Relaxed crystal structures

V8O15 (P-1), relaxed in r2SCAN+U:
{"group": "P-1", "cell": {"a": 5.454, "b": 6.951, "c": 13.314, "alpha": 101.67, "beta": 97.11, "gamma": 107.45}, "sites": [["V", "2i", 0.1757, 0.1786, 0.4471], ["V", "2i", 0.1894, 0.684, 0.4534], ["V", "2i", 0.2137, 0.5128, 0.1913], ["V", "2i", 0.2179, 0.009, 0.1871], ["V", "2i", 0.2606, 0.327, 0.9409], ["V", "2i", 0.2626, 0.8254, 0.9293], ["V", "2i", 0.3052, 0.6372, 0.6774], ["V", "2i", 0.3082, 0.1538, 0.6872], ["O", "2i", 0.005, 0.8719, 0.4193], ["O", "2i", 0.0486, 0.5078, 0.3188], ["O", "2i", 0.073, 0.2168, 0.156], ["O", "2i", 0.0917, 0.8321, 0.0515], ["O", "2i", 0.1211, 0.5179, 0.8907], ["O", "2i", 0.1429, 0.1414, 0.7886], ["O", "2i", 0.1902, 0.8443, 0.6067], ["O", "2i", 0.2072, 0.4609, 0.5211], ["O", "2i", 0.3277, 0.1942, 0.3435], ["O", "2i", 0.352, 0.8173, 0.2447], ["O", "2i", 0.3819, 0.5094, 0.0775], ["O", "2i", 0.3995, 0.1332, 0.9742], ["O", "2i", 0.4261, 0.8255, 0.8175], ["O", "2i", 0.4576, 0.4486, 0.7182], ["O", "2i", 0.4848, 0.1988, 0.5476]]}
